Relaxed point defects in MgCdSn2P4 (I-4)

Each is one defect in a periodic cell, named by the atoms that it adds and removes. Nearby atoms may have rearranged, and its site needn't be the most stable one. Unless it was free, the lattice is the bulk crystal's, which may come from another functional.

One P vacancy (Cd6Mg6P23Sn12, charge +3), relaxed in r2SCAN+rVV10:
47
Lattice="2.9491 -8.8474 -5.7482 2.9491 8.8474 -5.7482 8.8474 -2.9491 5.7482" pbc="T T T"
Cd 5.866 -3.041 -8.68
P 4.397 -4.444 -7.151
P 7.469 -1.532 -7.24
P 4.403 1.407 -7.219
Sn 5.65 -0.392 -6.089
Sn 5.838 -5.895 -5.711
Mg 8.832 -2.987 -5.684
P 13.259 -4.444 -4.352
P 10.385 -1.518 -4.382
P 4.516 4.379 -4.417
P 4.417 -7.42 -4.342
P 7.336 -4.455 -4.313
P 4.435 -1.477 -4.275
Sn 5.903 -8.822 -2.926
Cd 2.961 -5.916 -2.898
Sn 5.911 -2.993 -2.894
Sn 11.771 -3.022 -2.924
Cd 2.888 0.086 -2.902
Cd 8.834 -5.923 -2.823
Cd 9.149 -0.25 -2.617
Sn 5.676 3.277 -2.574
P 10.368 -10.279 -1.4
P 7.332 -7.46 -1.385
P 4.412 -4.401 -1.425
P 10.32 -4.389 -1.402
P 1.491 -1.484 -1.442
P 7.317 -1.502 -1.434
P 4.417 1.522 -1.411
P 10.379 1.553 -1.415
P 7.453 4.445 -1.4
Mg 6.149 -5.668 -0.188
Sn 8.892 -8.845 -0.001
Mg 11.754 -5.911 0.009
Sn 3 -2.878 -0.025
Sn 8.845 -2.923 0.01
Mg 5.917 0.037 -0.008
Mg 11.795 -0.038 -0.014
Sn 8.837 2.893 0.05
Mg 11.794 5.866 -0.03
P 10.292 -7.367 1.443
P 4.416 -1.414 1.403
P 10.265 -1.404 1.399
P 7.424 -4.387 1.481
P 7.374 1.455 1.453
Sn 8.89 -5.877 2.863
Cd 5.924 -2.841 2.857
Sn 8.839 0.016 2.888

One P vacancy (Cd6Mg6P23Sn12, charge -3), loosely relaxed in r2SCAN+rVV10:
47
Lattice="2.9491 -8.8474 -5.7482 2.9491 8.8474 -5.7482 8.8474 -2.9491 5.7482" pbc="T T T"
Cd 5.946 -3.022 -8.639
Sn 8.826 -0.08 -8.615
Cd 5.817 2.942 -8.518
P 7.336 -1.461 -7.175
P 4.372 -4.447 -7.14
P 4.396 1.352 -7.091
Mg 8.816 -2.933 -5.77
Sn 11.774 -0.041 -5.753
Mg 3 2.974 -5.765
Sn 5.853 -5.931 -5.705
Mg 2.957 -2.88 -5.718
Sn 5.883 5.838 -5.725
Mg 2.963 8.82 -5.743
Sn 6.192 0.257 -5.531
Mg 8.774 2.58 -5.462
P 4.399 -7.404 -4.258
P 7.308 -4.409 -4.309
P 13.259 -4.437 -4.314
P 4.555 -1.482 -4.338
P 10.303 -1.469 -4.313
P 4.544 4.326 -4.285
Cd 8.785 0.54 -3.372
Sn 6.139 2.648 -3.017
Cd 8.84 -5.905 -2.876
Sn 11.805 -2.916 -2.894
Cd 3.027 -0.013 -2.877
Cd 8.804 5.824 -2.866
Sn 5.877 -2.973 -2.808
P 7.423 -1.355 -1.617
P 10.345 -10.32 -1.44
P 7.338 -7.429 -1.436
P 10.317 -4.359 -1.424
P 1.483 -1.525 -1.441
P 10.323 1.514 -1.419
P 4.411 1.572 -1.401
P 7.289 4.372 -1.395
P 4.495 -4.512 -1.278
Sn 8.802 -2.847 -0.077
Mg 5.888 0.011 -0.084
Sn 8.852 2.995 -0.02
P 7.36 -4.46 1.32
P 10.276 -7.345 1.415
P 4.414 -1.466 1.378
P 10.31 -1.452 1.411
P 7.411 1.451 1.397
Sn 8.803 -5.873 2.854
Sn 8.853 -0.002 2.864

One P vacancy (Cd6Mg6P23Sn12, charge -1), relaxed in r2SCAN+rVV10:
47
Lattice="2.9491 -8.8474 -5.7482 2.9491 8.8474 -5.7482 8.8474 -2.9491 5.7482" pbc="T T T"
Cd 5.928 -3.067 -8.691
Sn 8.829 -0.078 -8.653
Cd 5.841 2.906 -8.636
P 7.332 -1.49 -7.266
P 4.389 -4.458 -7.168
P 4.385 1.413 -7.142
Sn 5.939 -5.923 -5.815
Mg 8.75 -2.899 -5.767
Sn 5.855 5.871 -5.754
Mg 3.006 -2.869 -5.74
Sn 6.229 0.236 -5.727
Mg 2.982 2.936 -5.718
Mg 8.62 2.794 -5.631
P 4.482 -7.393 -4.353
P 10.327 -1.482 -4.351
P 4.596 -1.4 -4.42
P 7.327 -4.422 -4.331
P 13.249 -4.403 -4.292
P 4.575 4.299 -4.298
Sn 6.308 2.821 -3.007
Sn 5.846 -2.971 -2.918
Cd 3.048 -0.007 -2.911
Cd 8.781 -5.927 -2.843
Sn 11.788 -2.942 -2.845
Cd 8.811 5.895 -2.845
Cd 9.02 -0.113 -2.665
P 1.473 -1.477 -1.451
P 4.533 1.586 -1.536
P 10.318 -10.275 -1.416
P 7.244 -7.42 -1.371
P 4.411 -4.433 -1.408
P 10.296 -4.4 -1.414
P 7.298 -1.521 -1.43
P 10.345 1.58 -1.357
P 7.315 4.483 -1.334
Mg 11.791 -11.79 0.002
Sn 8.83 -8.815 -0.006
Sn 8.782 -2.977 0.012
Mg 5.847 0.053 -0.049
Sn 8.796 3.042 0.034
P 10.297 -7.317 1.395
P 7.305 -4.509 1.406
P 4.408 -1.467 1.365
P 10.252 -1.485 1.423
P 7.379 1.463 1.418
Sn 8.846 -5.876 2.86
Sn 8.83 0.004 2.87

One P vacancy (Cd6Mg6P23Sn12, charge -2, atomic moments summing to 0.5 μB), relaxed in r2SCAN+rVV10:
47
Lattice="2.9491 -8.8474 -5.7482 2.9491 8.8474 -5.7482 8.8474 -2.9491 5.7482" pbc="T T T"
Cd 5.925 -3.037 -8.67
Sn 8.842 -0.079 -8.631
Cd 5.845 2.925 -8.567
P 4.387 -4.456 -7.155
P 7.354 -1.495 -7.23
P 4.409 1.374 -7.111
Sn 5.907 -5.925 -5.76
Mg 2.969 2.944 -5.768
Mg 2.978 -2.885 -5.731
Mg 8.801 -2.901 -5.74
Sn 11.78 -0.011 -5.748
Sn 5.876 5.841 -5.735
Sn 6.222 0.195 -5.635
Mg 8.691 2.632 -5.481
P 4.578 -1.462 -4.373
P 4.456 -7.398 -4.304
P 7.322 -4.414 -4.317
P 13.248 -4.403 -4.303
P 10.302 -1.434 -4.305
P 4.539 4.304 -4.303
Cd 8.704 0.363 -3.165
Sn 6.22 2.774 -2.977
Cd 8.811 -5.92 -2.856
Sn 11.784 -2.91 -2.864
Cd 3.041 -0.01 -2.903
Cd 8.821 5.856 -2.854
Sn 5.863 -2.987 -2.841
P 7.379 -1.415 -1.562
P 4.482 1.571 -1.467
P 10.339 -10.303 -1.422
P 7.293 -7.422 -1.392
P 10.309 -4.38 -1.42
P 1.493 -1.508 -1.443
P 10.305 1.531 -1.426
P 4.475 -4.502 -1.306
P 7.315 4.443 -1.341
Sn 8.79 -2.899 -0.055
Mg 5.884 0.014 -0.068
Mg 0.019 -0.014 0.005
Sn 8.843 3.012 0.008
P 10.292 -7.336 1.413
P 7.34 -4.484 1.357
P 4.418 -1.475 1.372
P 10.277 -1.471 1.416
P 7.399 1.456 1.408
Sn 8.827 -5.874 2.861
Sn 8.842 0 2.87

One Mg vacancy (Cd6Mg5P24Sn12, charge -2), relaxed in r2SCAN+rVV10:
47
Lattice="2.9491 -8.8474 -5.7482 2.9491 8.8474 -5.7482 8.8474 -2.9491 5.7482" pbc="T T T"
Cd 5.837 -2.866 -8.726
P 4.421 -4.438 -7.209
P 7.379 -1.432 -7.192
P 4.399 1.438 -7.193
Mg 2.951 -2.974 -5.751
Mg 8.846 -2.943 -5.777
Sn 5.876 -0.006 -5.757
Sn 5.835 -5.931 -5.731
P 4.34 -7.567 -4.548
P 13.354 -4.238 -4.526
P 7.326 -4.408 -4.353
P 4.424 -1.483 -4.297
P 10.355 -1.499 -4.337
P 7.329 1.49 -4.331
P 4.462 4.41 -4.335
Sn 5.847 -8.8 -2.951
Cd 3.014 -5.996 -2.989
Cd 8.837 -5.907 -2.877
Sn 5.893 -2.962 -2.878
Sn 11.843 -3.003 -2.945
Cd 8.858 -0.003 -2.874
Sn 5.892 2.955 -2.865
Cd 2.847 -0.06 -2.763
P 7.337 -7.422 -1.426
P 4.432 -4.424 -1.446
P 10.352 -4.393 -1.429
P 7.35 -1.515 -1.408
P 4.429 1.51 -1.413
P 10.342 1.511 -1.418
P 7.377 4.381 -1.413
P 10.513 -10.389 -1.22
P 1.302 -1.415 -1.207
Sn 8.88 -8.89 -0.048
Mg 5.914 -5.892 0.011
Sn 8.86 -2.958 0.014
Sn 2.933 -2.923 -0.038
Mg 5.879 -0.002 0.018
Mg 11.794 -0.009 -0.001
Sn 8.902 2.982 0.048
P 10.28 -7.366 1.422
P 10.284 -1.454 1.446
P 7.418 1.452 1.417
P 7.423 -4.446 1.454
P 4.405 -1.487 1.455
Sn 8.918 -5.868 2.937
Sn 8.79 -0.04 2.934
Cd 5.995 -2.881 2.979

One Mg vacancy (Cd6Mg5P24Sn12, charge -1, atomic moments summing to 0.5 μB), relaxed in r2SCAN+rVV10:
47
Lattice="2.9491 -8.8474 -5.7482 2.9491 8.8474 -5.7482 8.8474 -2.9491 5.7482" pbc="T T T"
Cd 5.844 -2.855 -8.735
P 4.435 -4.423 -7.21
P 7.365 -1.43 -7.191
P 4.404 1.438 -7.194
Mg 8.839 -2.946 -5.775
Sn 5.85 -5.923 -5.731
Mg 2.952 -2.971 -5.748
Sn 5.866 -0.005 -5.744
Sn 11.81 -0.028 -5.743
Mg 8.861 2.948 -5.734
P 4.341 -7.568 -4.575
P 13.359 -4.207 -4.56
P 7.325 -4.404 -4.345
P 4.424 -1.492 -4.294
P 10.346 -1.508 -4.325
P 7.326 1.49 -4.333
P 4.459 4.408 -4.337
Cd 3.013 -6.006 -2.984
Sn 5.833 -8.794 -2.93
Cd 8.844 -5.9 -2.879
Sn 5.891 -2.962 -2.866
Sn 11.847 -3.005 -2.931
Cd 8.844 0.001 -2.869
Sn 5.889 2.947 -2.859
Cd 2.86 -0.055 -2.775
P 7.354 -7.42 -1.432
P 4.427 -4.433 -1.449
P 10.355 -4.398 -1.43
P 7.355 -1.518 -1.407
P 4.43 1.504 -1.411
P 10.339 1.509 -1.424
P 7.367 4.373 -1.408
P 10.438 -10.376 -1.273
P 1.326 -1.41 -1.218
Sn 8.866 -2.958 0.011
Sn 2.94 -2.934 -0.019
Mg 5.894 0 0.018
Mg 11.796 -0.006 -0.009
Sn 8.908 2.975 0.049
P 10.293 -7.36 1.437
P 7.43 -4.457 1.44
P 10.297 -1.456 1.438
P 7.425 1.449 1.432
P 4.398 -1.465 1.457
Sn 8.912 -5.866 2.947
Cd 5.964 -2.933 2.944
Sn 8.831 -0.038 2.938

One Cd vacancy (Cd5Mg6P24Sn12, charge -2), relaxed in r2SCAN+rVV10:
47
Lattice="2.9491 -8.8474 -5.7482 2.9491 8.8474 -5.7482 8.8474 -2.9491 5.7482" pbc="T T T"
Cd 5.91 -2.954 -8.616
P 4.584 1.531 -7.347
P 7.407 -1.443 -7.156
P 4.413 -4.459 -7.143
Mg 3.043 2.897 -5.857
Sn 5.846 0.024 -5.802
Sn 5.865 -5.954 -5.691
Mg 8.857 -2.949 -5.747
Mg 3.002 -8.75 -5.641
P 7.336 1.492 -4.357
P 4.459 4.405 -4.355
P 7.343 -4.4 -4.338
P 13.24 -4.393 -4.318
P 4.464 -1.505 -4.338
P 10.38 -1.515 -4.332
P 4.371 -7.22 -4.137
Sn 5.855 -8.815 -2.913
Cd 8.837 -5.889 -2.854
Cd 2.942 -0.028 -2.87
Cd 8.853 -0.004 -2.902
Sn 5.895 2.944 -2.893
Sn 5.853 -3.004 -2.849
Sn 11.842 -2.915 -2.813
P 4.258 -4.483 -1.615
P 10.353 -10.27 -1.397
P 7.344 -7.416 -1.407
P 10.367 -4.408 -1.382
P 1.411 -1.478 -1.381
P 7.353 -1.525 -1.436
P 4.444 1.504 -1.417
P 10.348 1.51 -1.429
P 7.364 4.384 -1.425
Mg 5.801 -5.842 -0.115
Sn 2.988 -2.978 -0.071
Sn 8.844 -2.957 -0.001
Mg 5.905 -0.013 -0.006
Sn 8.868 2.949 0.002
Sn 8.886 -8.781 0.06
Mg 11.742 -5.987 0.104
P 7.371 -4.453 1.387
P 4.376 -1.455 1.407
P 10.318 -1.445 1.384
P 7.412 1.456 1.422
P 10.368 -7.496 1.617
Sn 8.872 -5.909 2.832
Cd 5.913 -2.922 2.875
Sn 8.873 -0.001 2.874

One Cd vacancy (Cd5Mg6P24Sn12, charge -1, atomic moments summing to 0.5 μB), relaxed in r2SCAN+rVV10:
47
Lattice="2.9491 -8.8474 -5.7482 2.9491 8.8474 -5.7482 8.8474 -2.9491 5.7482" pbc="T T T"
Cd 5.919 -2.949 -8.619
P 4.539 1.548 -7.352
P 4.442 -4.475 -7.153
P 7.413 -1.436 -7.163
Sn 5.867 0.05 -5.828
Mg 3.033 2.894 -5.823
Sn 5.884 -5.976 -5.703
Mg 2.998 -2.99 -5.693
Mg 8.848 -2.955 -5.747
Sn 11.807 -0.014 -5.704
Mg 2.996 -8.764 -5.624
P 7.343 1.497 -4.366
P 4.464 4.414 -4.354
P 7.333 -4.405 -4.338
P 13.233 -4.401 -4.315
P 4.496 -1.467 -4.342
P 10.366 -1.539 -4.305
P 4.386 -7.229 -4.154
Sn 5.868 -8.822 -2.918
Cd 8.828 -5.902 -2.868
Cd 2.951 -0.02 -2.872
Cd 8.841 -0.009 -2.904
Sn 5.9 2.947 -2.899
Sn 5.866 -2.99 -2.85
Sn 11.84 -2.948 -2.794
Sn 11.771 2.97 -2.815
P 4.234 -4.465 -1.641
P 10.369 -10.298 -1.399
P 7.35 -7.416 -1.401
P 10.343 -4.438 -1.382
P 1.43 -1.459 -1.366
P 7.36 -1.524 -1.427
P 4.461 1.501 -1.432
P 10.321 1.487 -1.398
P 7.358 4.384 -1.422
Mg 5.791 -5.856 -0.124
Sn 2.997 -2.964 -0.051
Sn 8.853 -2.96 0.004
Mg 5.908 -0.008 -0.008
Sn 8.846 2.951 0.016
P 7.377 -4.475 1.375
P 4.402 -1.458 1.416
P 10.306 -1.452 1.402
P 7.405 1.448 1.428
P 10.304 -7.361 1.514
Cd 5.912 -2.944 2.885
Sn 8.871 0.002 2.879

One Sn vacancy (Cd6Mg6P24Sn11, charge -4), relaxed in r2SCAN+rVV10:
47
Lattice="2.9491 -8.8474 -5.7482 2.9491 8.8474 -5.7482 8.8474 -2.9491 5.7482" pbc="T T T"
Cd 5.997 -3.102 -8.751
Sn 8.837 -0.042 -8.629
Cd 5.876 2.957 -8.54
P 4.409 -4.468 -7.153
P 7.407 -1.524 -7.196
P 4.417 1.415 -7.073
Mg 8.954 -3.103 -5.894
Sn 5.941 -6.039 -5.822
Mg 2.959 -2.951 -5.75
Mg 14.726 -2.946 -5.738
Sn 6.076 0.024 -5.676
Sn 11.772 -0.009 -5.747
Sn 5.76 5.878 -5.684
Mg 8.696 2.856 -5.614
Mg 3.08 3.067 -5.625
P 7.313 -4.413 -4.381
P 4.48 -1.492 -4.356
P 4.41 -7.389 -4.278
P 13.272 -4.43 -4.285
P 10.352 -1.548 -4.336
P 4.719 4.273 -4.176
P 7.135 1.587 -4.128
Cd 8.818 0.093 -2.989
Cd 8.826 -5.909 -2.92
Sn 5.892 -2.971 -2.883
Sn 11.853 -2.944 -2.853
Cd 3.093 0.096 -2.789
Sn 11.759 2.972 -2.841
Cd 8.695 5.838 -2.777
P 4.575 1.756 -1.6
P 7.228 4.138 -1.623
P 1.458 -1.436 -1.473
P 10.321 -10.281 -1.443
P 7.317 -7.382 -1.398
P 4.431 -4.357 -1.366
P 10.331 -4.39 -1.426
P 7.354 -1.485 -1.441
P 10.355 1.488 -1.373
Mg 5.795 0.127 -0.143
Sn 8.798 3.074 -0.086
Sn 8.821 -2.934 0.002
P 10.267 -7.344 1.435
P 7.365 -4.437 1.42
P 4.405 -1.423 1.359
P 10.304 -1.446 1.405
P 7.414 1.461 1.362
Sn 8.848 0.024 2.848

One Sn vacancy (Cd6Mg6P24Sn11, charge -3, atomic moments summing to 0.5 μB), relaxed in r2SCAN+rVV10:
47
Lattice="2.9491 -8.8474 -5.7482 2.9491 8.8474 -5.7482 8.8474 -2.9491 5.7482" pbc="T T T"
Mg 5.892 -0.01 -11.475
Cd 6.005 -3.089 -8.641
Sn 8.841 -0.04 -8.626
Cd 5.885 2.96 -8.57
P 4.404 -4.479 -7.138
P 7.425 -1.498 -7.15
P 4.409 1.413 -7.129
Mg 8.966 -3.102 -5.869
Sn 5.943 -6.038 -5.813
Mg 2.958 -2.935 -5.754
Sn 6.013 0.044 -5.7
Sn 11.78 -0.012 -5.746
Mg 8.754 2.895 -5.665
Mg 3.011 2.967 -5.682
Sn 5.853 5.859 -5.702
P 7.318 -4.415 -4.385
P 4.422 -7.397 -4.282
P 13.288 -4.455 -4.278
P 4.465 -1.472 -4.348
P 10.326 -1.511 -4.323
P 4.639 4.248 -4.261
P 7.134 1.662 -4.206
Cd 8.828 -5.908 -2.923
Sn 5.908 -2.952 -2.911
Sn 11.828 -2.956 -2.874
Cd 8.774 0.121 -2.933
Sn 11.776 2.962 -2.849
Cd 8.722 5.835 -2.755
Cd 3.08 0.086 -2.745
P 4.568 1.774 -1.61
P 7.237 4.148 -1.61
P 10.333 -10.291 -1.427
P 7.333 -7.396 -1.407
P 4.462 -4.368 -1.408
P 10.323 -4.388 -1.431
P 1.472 -1.486 -1.427
P 7.336 -1.476 -1.432
P 10.345 1.506 -1.374
Mg 5.782 0.138 -0.142
Sn 8.79 3.069 -0.069
Sn 8.821 -2.932 -0.001
P 10.278 -7.343 1.423
P 7.379 -4.429 1.431
P 10.289 -1.477 1.439
P 4.423 -1.433 1.382
P 7.41 1.454 1.364
Sn 8.84 0.021 2.857

One interstitial P atom (Cd6Mg6P25Sn12, charge +1), loosely relaxed in r2SCAN+rVV10:
49
Lattice="2.9491 -8.8474 -5.7482 2.9491 8.8474 -5.7482 8.8474 -2.9491 5.7482" pbc="T T T"
Mg 5.89 -0.186 -11.347
Cd 6.985 -2.91 -8.581
Cd 5.856 2.933 -8.605
P 3.958 -4.483 -7.191
P 4.313 1.567 -7.055
P 7.626 -1.171 -7.038
Sn 5.797 -5.816 -5.874
Sn 5.836 0.07 -5.754
Mg 8.903 -2.921 -5.738
Sn 11.762 -0.017 -5.721
P 4.793 4.308 -4.562
P 7.315 -4.379 -4.475
P 4.42 -7.356 -4.386
P 4.423 -1.473 -4.386
P 7.426 1.405 -4.353
P 10.372 -1.527 -4.277
P 13.076 -4.623 -4.108
P 1.759 5.127 -3.347
Sn 6.003 -8.688 -2.954
Cd 8.827 -5.824 -2.961
Sn 5.924 -2.929 -2.997
Cd 2.855 -0.025 -2.929
Sn 5.99 2.857 -2.95
Sn 11.752 2.942 -2.864
Cd 8.754 5.853 -2.892
Cd 8.87 -0.059 -2.831
Sn 11.75 -2.9 -2.718
P 4.546 -4.414 -1.561
P 4.317 1.582 -1.562
P 7.257 -1.472 -1.453
P 7.263 4.372 -1.453
P 7.449 -7.338 -1.432
P 10.196 -4.327 -1.408
P 1.449 -1.538 -1.407
P 10.284 1.535 -1.406
P 10.206 -10.505 -1.261
Sn 3.144 -2.92 -0.166
Mg 5.763 0.077 -0.127
Mg 5.904 -5.91 -0.034
Sn 8.701 -2.91 0.005
Sn 8.694 2.901 -0.027
Mg 11.596 -5.772 0.065
Mg 11.627 0.173 0.202
P 10.248 -7.369 1.448
P 7.346 -4.456 1.435
P 10.155 -1.464 1.442
P 4.431 -1.41 1.382
P 7.256 1.4 1.394
Sn 8.535 -0.214 2.888

One interstitial P atom (Cd6Mg6P25Sn12, charge +3), loosely relaxed in r2SCAN+rVV10:
49
Lattice="2.9491 -8.8474 -5.7482 2.9491 8.8474 -5.7482 8.8474 -2.9491 5.7482" pbc="T T T"
Cd 5.811 -3.324 -8.788
Sn 8.645 -0.146 -8.633
P 7.247 -1.771 -7.375
P 4.519 1.321 -7.295
P 4.357 -4.456 -7.068
P 9.614 1.069 -6.544
Sn 5.914 -0.242 -5.966
Mg 14.651 -2.913 -5.801
Sn 5.86 -5.947 -5.722
Mg 3.227 2.657 -5.687
Mg 2.956 -2.966 -5.594
Mg 8.649 -2.841 -5.591
Sn 11.764 -0.083 -5.621
P 8.126 0.547 -4.941
P 13.354 -4.64 -4.465
P 4.572 4.311 -4.463
P 4.391 -7.427 -4.34
P 10.591 -1.846 -4.305
P 4.459 -1.382 -4.288
P 7.213 -4.418 -4.243
P 8.107 2.374 -3.727
Cd 9.02 -5.586 -3
Cd 2.978 -5.873 -2.913
Sn 12.006 -3.26 -2.872
Cd 2.876 0.09 -2.892
Cd 8.755 5.951 -2.866
Sn 5.835 -2.882 -2.846
Cd 9.176 -0.618 -2.722
Sn 5.875 3.138 -2.69
P 9.587 1.857 -2.116
P 10.245 -10.224 -1.448
P 4.35 -4.307 -1.445
P 1.386 -1.46 -1.445
P 7.301 -1.48 -1.362
P 4.435 1.538 -1.431
P 10.403 -4.401 -1.29
P 7.216 4.666 -1.276
Mg 6.134 -5.379 -0.129
Sn 2.923 -2.841 -0.022
Sn 8.968 -2.782 0.001
Mg 5.856 0.067 0.014
Sn 8.634 3.043 -0.03
P 7.537 -4.142 1.437
P 4.366 -1.39 1.421
P 10.297 -1.249 1.431
P 10.204 -7.366 1.484
P 7.322 1.492 1.46
Sn 8.791 -5.788 2.787
Sn 8.791 0.09 2.935

One interstitial P atom (Cd6Mg6P25Sn12, charge -1), relaxed in r2SCAN+rVV10:
49
Lattice="2.9491 -8.8474 -5.7482 2.9491 8.8474 -5.7482 8.8474 -2.9491 5.7482" pbc="T T T"
Cd 5.864 -2.858 -8.65
P 4.479 -4.499 -7.236
P 7.414 -1.436 -7.145
P 4.441 1.648 -6.978
Mg 3.077 -2.869 -5.944
Sn 5.952 0.056 -5.765
Sn 5.853 -5.97 -5.736
Mg 8.811 -2.949 -5.705
Mg 8.864 2.938 -5.729
Mg 2.95 3.074 -5.53
P 4.4 -7.571 -4.413
P 4.495 -1.465 -4.392
P 7.299 -4.442 -4.32
P 10.325 -1.456 -4.333
P 7.34 1.554 -4.286
P 4.55 4.481 -4.212
P 13.049 -4.156 -3.986
Sn 5.922 -8.903 -2.906
Cd 2.981 -5.969 -2.948
Sn 5.885 -2.933 -2.898
Cd 3.001 0.031 -2.931
Cd 8.794 0.038 -2.903
Sn 5.95 2.992 -2.792
Cd 8.878 5.818 -2.825
Cd 8.743 -5.845 -2.718
Sn 11.711 -2.647 -2.63
P 10.819 1.165 -1.879
P 4.483 -4.443 -1.468
P 1.576 -1.561 -1.543
P 10.397 -10.408 -1.382
P 7.318 -7.477 -1.366
P 10.29 -4.282 -1.36
P 7.336 -1.479 -1.425
P 4.456 1.507 -1.414
P 7.349 4.42 -1.307
P 10.817 2.489 -0.181
Sn 8.893 -8.926 -0.034
Sn 3 -2.999 -0.038
Mg 5.877 -0.001 0.016
Mg 11.682 5.496 -0.043
Sn 8.771 -2.917 0.055
Sn 8.598 3.148 0.445
P 10.544 -7.425 1.122
P 7.444 -4.501 1.444
P 4.448 -1.527 1.421
P 10.248 -1.433 1.425
P 7.232 1.421 1.611
Sn 9.131 -5.998 2.596
Sn 8.82 -0.03 2.918

One interstitial P atom (Cd6Mg6P25Sn12, charge -3), loosely relaxed in r2SCAN+rVV10:
49
Lattice="2.9491 -8.8474 -5.7482 2.9491 8.8474 -5.7482 8.8474 -2.9491 5.7482" pbc="T T T"
Cd 5.743 -3.14 -8.72
Cd 5.822 2.947 -8.633
Sn 8.846 0.142 -8.382
P 7.235 -1.473 -7.273
P 4.244 1.433 -7.256
P 4.432 -4.703 -7.13
Mg 8.815 -2.884 -5.888
Sn 5.789 0.024 -5.84
Sn 5.933 -6.019 -5.66
Mg 8.549 3.217 -5.506
Mg 3.084 8.48 -5.447
P 4.326 4.407 -4.571
P 10.411 -1.446 -4.542
P 13.022 -4.617 -4.383
P 7.368 -4.399 -4.387
P 4.471 -1.598 -4.431
P 7.135 1.504 -4.312
P 4.454 -7.455 -4.23
Cd 8.89 0.01 -3.076
Sn 11.712 -2.992 -3.042
Sn 5.656 3.044 -2.986
P 9.352 -7.879 -2.95
Sn 5.888 -3.02 -2.922
Sn 11.746 2.938 -2.874
Cd 3.085 -0.236 -2.801
Cd 8.272 -5.694 -2.465
P 7.176 4.675 -1.847
P 7.442 -1.573 -1.553
P 10.315 -4.444 -1.493
P 4.34 -4.336 -1.452
P 10.12 1.616 -1.496
P 1.465 -1.598 -1.397
P 4.475 1.469 -1.406
P 10.531 -10.684 -1.043
P 6.975 -7.305 -0.887
Sn 9.032 -8.76 -0.283
Mg 6.214 0.121 -0.174
Mg 11.796 -5.996 -0.123
Mg 11.577 0.062 -0.141
Sn 8.302 2.999 -0.141
Sn 8.934 -2.963 -0.025
Sn 3.12 -2.744 0.219
P 10.283 -7.32 1.379
P 7.43 -4.354 1.413
P 10.579 -1.7 1.389
P 8.063 0.774 1.446
P 5.051 -0.584 1.936
Cd 6.063 -2.763 2.851
Sn 9.115 -0.67 3.137

One interstitial P atom (Cd6Mg6P25Sn12, charge +2, atomic moments summing to 0.5 μB), loosely relaxed in r2SCAN+rVV10:
49
Lattice="2.9491 -8.8474 -5.7482 2.9491 8.8474 -5.7482 8.8474 -2.9491 5.7482" pbc="T T T"
Mg 5.888 -0.134 -11.392
Cd 7.017 -2.871 -8.559
Cd 5.856 2.957 -8.619
P 4.085 -4.447 -7.254
P 4.348 1.546 -7.086
P 7.614 -1.154 -6.995
Sn 5.853 -5.849 -5.855
Mg 8.892 -2.915 -5.676
Sn 11.763 0.012 -5.725
Sn 5.817 0.074 -5.71
P 4.697 4.264 -4.498
P 4.41 -7.337 -4.389
P 7.287 -4.374 -4.428
P 4.407 -1.483 -4.368
P 10.404 -1.521 -4.278
P 7.407 1.429 -4.335
P 13.099 -4.609 -4.141
Cd 8.824 -5.837 -2.962
Sn 5.986 -8.67 -2.941
Sn 5.875 -2.937 -2.948
Cd 2.851 -0.027 -2.925
Sn 5.988 2.845 -2.883
Sn 11.763 2.948 -2.897
Cd 8.775 5.868 -2.88
Cd 8.862 -0.07 -2.845
Sn 11.753 -2.908 -2.712
P 4.483 -4.413 -1.495
P 7.264 -1.484 -1.454
P 4.339 1.529 -1.525
P 7.429 -7.322 -1.425
P 10.204 -4.345 -1.419
P 1.423 -1.528 -1.413
P 10.301 1.525 -1.445
P 7.265 4.404 -1.422
P 10.226 -10.438 -1.285
Sn 3.059 -2.911 -0.123
Mg 5.772 0.018 -0.089
Sn 8.705 2.878 -0.072
Mg 5.891 -5.899 -0.016
Mg 11.639 -5.783 0.02
Sn 8.705 -2.928 -0.006
Mg 11.627 0.085 0.107
P 10.272 -7.353 1.419
P 7.341 -4.448 1.436
P 10.167 -1.48 1.424
P 4.382 -1.431 1.418
P 7.265 1.408 1.381
P 10.6 2.153 2.255
Sn 8.572 -0.192 2.85

One interstitial P atom (Cd6Mg6P25Sn12, charge -2, atomic moments summing to 0.5 μB), loosely relaxed in r2SCAN+rVV10:
49
Lattice="2.9491 -8.8474 -5.7482 2.9491 8.8474 -5.7482 8.8474 -2.9491 5.7482" pbc="T T T"
Cd 5.856 -3.113 -8.67
Cd 5.813 2.948 -8.635
Sn 8.822 0.155 -8.395
P 4.404 -4.621 -7.175
P 7.301 -1.482 -7.225
P 4.301 1.404 -7.237
Mg 8.844 -2.897 -5.809
Sn 5.825 -0.003 -5.809
Sn 5.873 -5.999 -5.698
Mg 8.562 3.216 -5.526
Mg 3.093 8.562 -5.529
P 10.446 -1.445 -4.508
P 4.409 4.39 -4.485
P 7.308 -4.396 -4.414
P 4.434 -1.563 -4.418
P 13.143 -4.545 -4.3
P 7.188 1.489 -4.306
P 4.433 -7.435 -4.243
Cd 8.884 -0.016 -3.053
P 9.279 -7.86 -2.994
Sn 11.708 -2.981 -2.989
Sn 5.834 -3.029 -2.944
Sn 5.713 2.967 -2.927
Cd 2.989 -0.202 -2.827
Cd 8.204 -5.677 -2.472
P 7.403 -1.602 -1.587
P 7.235 4.507 -1.632
P 4.326 -4.351 -1.456
P 10.266 -4.446 -1.503
P 10.24 1.539 -1.508
P 1.463 -1.624 -1.391
P 4.406 1.457 -1.411
P 10.565 -10.6 -1.15
P 6.97 -7.329 -0.885
Sn 9.03 -8.765 -0.27
Mg 6.017 -0.048 -0.23
Mg 11.779 -5.949 -0.127
Mg 11.709 0.028 -0.104
Sn 8.659 2.999 -0.103
Sn 8.876 -2.966 -0.032
Sn 3.134 -2.755 0.206
P 7.884 0.883 1.231
P 10.306 -7.32 1.359
P 7.397 -4.352 1.442
P 10.506 -1.656 1.354
P 5.016 -0.645 1.962
Sn 8.831 -5.906 2.836
Cd 5.99 -2.825 2.937
Sn 9.056 -0.471 2.999
